Relaxed structures: P63mc AlN(10-10) on Fd-3m C(100)

3 cells of AlN(10-10) on 7 of C(100), with [1-21-3] along [01-3]; the film is strained by +0.3% and −4.5% in the plane and +1.4% along its normal. The learned potential PET-MAD placed the film on the substrate, for up to three pairs of terminations. DFT then relaxed up to 6 Å on each side of the interface, with the rest of the substrate held and the rest of the film rigid, and the same atoms of each slab alone.

The interface (42 Al, 112 C, 14 H and 42 N atoms), relaxed in r2SCAN+rVV10:
210
Lattice="2.5165 5.0329 0 -7.5494 2.5165 0 0 0 48" pbc="T T F"
H -2.762 1.26 7.441
H -0.246 1.26 7.441
H -5.279 3.776 7.441
H -2.762 3.776 7.441
H -0.246 3.776 7.441
H -5.279 6.293 7.441
H -2.762 6.293 7.441
H -1.362 1.256 8.206
H -6.395 3.772 8.206
H -3.878 3.772 8.206
H -1.362 3.772 8.206
H 1.155 3.772 8.206
H -3.878 6.288 8.206
H -1.362 6.288 8.206
C -2.368 1.259 8.458
C 0.149 1.259 8.458
C -4.884 3.775 8.458
C -2.368 3.776 8.458
C 0.149 3.776 8.458
C -4.884 6.292 8.458
C -2.368 6.292 8.458
C -5.038 2.517 9.293
C -2.522 2.517 9.293
C -0.005 2.517 9.293
C -5.038 5.034 9.293
C -2.522 5.034 9.293
C -0.005 5.034 9.293
C 2.511 5.034 9.293
C -6.293 2.517 10.192
C -3.776 2.517 10.192
C -1.26 2.517 10.192
C 1.257 2.517 10.192
C -3.776 5.033 10.192
C -1.26 5.033 10.192
C 1.257 5.033 10.192
C -3.774 1.258 11.075
C -1.258 1.258 11.075
C -6.291 3.775 11.075
C -3.774 3.775 11.075
C -1.258 3.775 11.075
C 1.259 3.775 11.075
C -3.774 6.291 11.075
C -2.516 1.258 11.963
C 0 1.258 11.963
C -5.033 3.774 11.963
C -2.516 3.774 11.963
C 0 3.774 11.963
C -5.033 6.291 11.963
C -2.516 6.291 11.963
C 0 0 12.849
C -5.033 2.516 12.849
C -2.517 2.517 12.849
C 0 2.517 12.849
C -5.033 5.033 12.849
C -2.516 5.033 12.849
C 0 5.033 12.849
C -6.291 2.517 13.739
C -3.775 2.516 13.739
C -1.258 2.517 13.739
C 1.258 2.517 13.739
C -3.775 5.033 13.739
C -1.258 5.033 13.739
C 1.258 5.033 13.739
C -3.775 1.258 14.628
C -1.258 1.258 14.628
C -6.291 3.775 14.628
C -3.775 3.775 14.628
C -1.258 3.775 14.628
C 1.258 3.775 14.628
C -3.775 6.291 14.628
C -2.517 1.258 15.518
C 0 1.258 15.518
C -5.033 3.775 15.518
C -2.516 3.775 15.518
C 0 3.775 15.518
C -5.033 6.291 15.518
C -2.516 6.291 15.518
C 0 0 16.408
C -5.033 2.516 16.408
C -2.517 2.517 16.408
C 0 2.517 16.408
C -5.033 5.033 16.408
C -2.516 5.033 16.408
C 0 5.033 16.408
C -6.291 2.517 17.298
C -3.775 2.516 17.298
C -1.258 2.517 17.298
C 1.258 2.517 17.298
C -3.775 5.033 17.298
C -1.258 5.033 17.298
C 1.258 5.033 17.298
C -3.778 1.269 18.19
C -1.256 1.258 18.186
C -6.291 3.769 18.186
C -3.776 3.778 18.195
C -1.255 3.774 18.177
C 1.259 3.777 18.18
C -3.777 6.281 18.195
C 0.01 1.236 19.067
C -2.521 1.282 19.077
C -5.042 3.789 19.097
C -2.509 3.763 19.075
C 0.006 3.795 19.051
C -5.044 6.267 19.088
C -2.519 6.29 19.087
C 0.013 2.524 19.883
C -2.504 2.522 20.001
C -5.061 2.558 19.964
C -5.058 5.042 20.035
C -2.494 4.986 19.951
C -0.007 5.098 19.953
C -5.049 7.465 19.981
C -1.17 2.522 20.789
C -6.31 2.493 20.905
C -3.828 2.529 20.906
C 1.149 2.52 20.935
C -3.707 5.033 20.867
C -1.248 5.032 20.875
C 1.218 5.043 20.862
C -0.913 1.267 21.645
C -6.777 3.755 21.727
C -3.932 3.801 21.712
C -0.899 3.755 21.674
C 0.744 3.82 21.742
C -3.362 6.253 21.714
C -1.589 6.304 21.728
N -4.375 3.938 22.939
N -3.45 1.389 23.134
Al -1.676 2.474 23.173
N 1.143 4.02 23.184
Al 0.091 0.219 23.331
Al -3.22 5.373 23.463
Al -0.425 4.877 24.093
Al -4.45 2.549 24.248
Al 1.201 2.483 24.178
N -2.113 4.071 24.313
N -0.429 1.689 24.389
N -3.654 6.872 24.436
N -5.747 5.315 25.95
N 0.055 5.294 25.95
Al -0.871 1.263 26.092
N -4.071 2.832 26.051
Al -2.476 3.799 26.091
Al -4.169 6.343 26.109
Al 0.443 3.753 26.947
N -1.184 2.827 27.027
N -7.077 2.856 27.031
Al -5.426 3.766 26.967
N -2.86 5.364 27.016
Al -1.225 6.277 26.964
N -3.281 1.561 28.773
Al -7.535 2.513 28.784
Al -1.663 2.513 28.784
N -4.959 4.077 28.773
N 0.913 4.077 28.773
Al -3.341 5.029 28.784
N -0.346 1.561 29.719
Al -4.6 2.513 29.708
N -2.024 4.077 29.719
Al -6.277 5.029 29.708
Al -0.406 5.029 29.708
N -3.701 6.594 29.719
Al -0.825 1.255 31.508
N -4.12 2.819 31.497
Al -2.502 3.771 31.508
N -5.798 5.336 31.497
N 0.074 5.336 31.497
Al -4.18 6.288 31.508
Al -3.761 1.255 32.431
N -7.057 2.819 32.443
N -1.185 2.819 32.443
Al -5.439 3.771 32.431
Al 0.433 3.771 32.431
N -2.862 5.335 32.443
N -3.281 1.561 34.22
Al -7.535 2.513 34.231
Al -1.663 2.513 34.231
N -4.959 4.077 34.22
N 0.913 4.077 34.22
Al -3.341 5.029 34.231
N -0.346 1.561 35.166
Al -4.6 2.513 35.155
N -2.024 4.077 35.166
Al -6.277 5.029 35.155
Al -0.406 5.029 35.155
N -3.701 6.594 35.166
N -4.114 2.822 36.942
N -5.792 5.338 36.942
N 0.08 5.338 36.942
Al -0.815 1.258 36.962
Al -2.492 3.775 36.962
Al -4.17 6.291 36.962
Al -5.448 3.762 37.837
Al 0.424 3.762 37.837
Al -1.254 6.279 37.837
N -7.056 2.817 37.889
N -1.184 2.817 37.889
N -2.862 5.334 37.889
N -3.261 1.577 39.666
N -4.938 4.094 39.666
N 0.934 4.094 39.666
Al -7.511 2.521 39.754
Al -1.639 2.521 39.754
Al -3.317 5.037 39.754
Al -4.7 2.445 40.365
Al 1.172 2.445 40.365
Al -0.506 4.961 40.365
N -0.332 1.568 40.585
N -2.01 4.084 40.585
N -3.688 6.601 40.585

The strained slab of P63mc AlN(10-10) alone (42 Al and 42 N atoms), relaxed in r2SCAN+rVV10:
84
Lattice="2.5165 5.0329 0 -7.5494 2.5165 0 0 0 30.24" pbc="T T F"
N -3.199 1.592 6.492
N -4.877 4.109 6.492
N 0.995 4.109 6.492
Al -1.7 2.474 6.719
Al -3.377 4.99 6.719
Al 2.494 4.99 6.719
Al -4.506 2.546 7.325
Al -6.183 5.062 7.325
Al -0.312 5.062 7.325
N -0.257 1.608 7.424
N -1.935 4.124 7.424
N -3.613 6.641 7.424
Al -0.763 1.274 9.246
N -4.05 2.844 9.193
Al -2.441 3.791 9.246
N -5.727 5.36 9.193
N 0.145 5.36 9.193
Al -4.119 6.307 9.246
Al -3.68 1.284 10.12
N -6.982 2.848 10.148
N -1.111 2.848 10.148
Al -5.358 3.8 10.12
Al 0.514 3.8 10.12
N -2.788 5.365 10.148
N -3.212 1.586 11.923
Al -7.466 2.538 11.935
Al -1.594 2.538 11.935
N -4.89 4.103 11.923
N 0.982 4.103 11.923
Al -3.272 5.055 11.935
N -0.277 1.586 12.87
Al -4.531 2.538 12.858
N -1.955 4.103 12.87
Al -6.208 5.055 12.858
Al -0.337 5.055 12.858
N -3.632 6.619 12.87
N -4.051 2.844 14.647
N -5.729 5.361 14.647
N 0.143 5.361 14.647
Al -0.755 1.28 14.658
Al -2.433 3.796 14.658
Al -4.111 6.313 14.658
Al -3.692 1.28 15.582
N -6.987 2.844 15.593
N -1.116 2.844 15.593
Al -5.369 3.797 15.582
Al 0.502 3.797 15.582
N -2.793 5.361 15.593
N -3.212 1.586 17.371
Al -7.466 2.538 17.382
Al -1.594 2.538 17.382
N -4.89 4.103 17.371
N 0.982 4.103 17.371
Al -3.272 5.055 17.382
N -0.277 1.586 18.317
Al -4.531 2.538 18.306
N -1.955 4.103 18.317
Al -6.208 5.055 18.306
Al -0.337 5.055 18.306
N -3.632 6.619 18.317
Al -0.746 1.284 20.112
N -4.045 2.847 20.093
Al -2.423 3.8 20.112
N -5.722 5.363 20.093
N 0.149 5.363 20.093
Al -4.101 6.317 20.112
Al -3.701 1.271 20.987
N -6.987 2.843 21.039
N -1.115 2.843 21.039
Al -5.379 3.787 20.987
Al 0.493 3.787 20.987
N -2.793 5.359 21.039
N -3.191 1.603 22.816
N -4.869 4.119 22.816
N 1.003 4.119 22.816
Al -7.442 2.546 22.904
Al -1.57 2.546 22.904
Al -3.248 5.063 22.904
Al -4.631 2.47 23.515
Al -6.308 4.987 23.515
Al -0.437 4.987 23.515
N -0.263 1.593 23.735
N -1.941 4.109 23.735
N -3.619 6.626 23.735
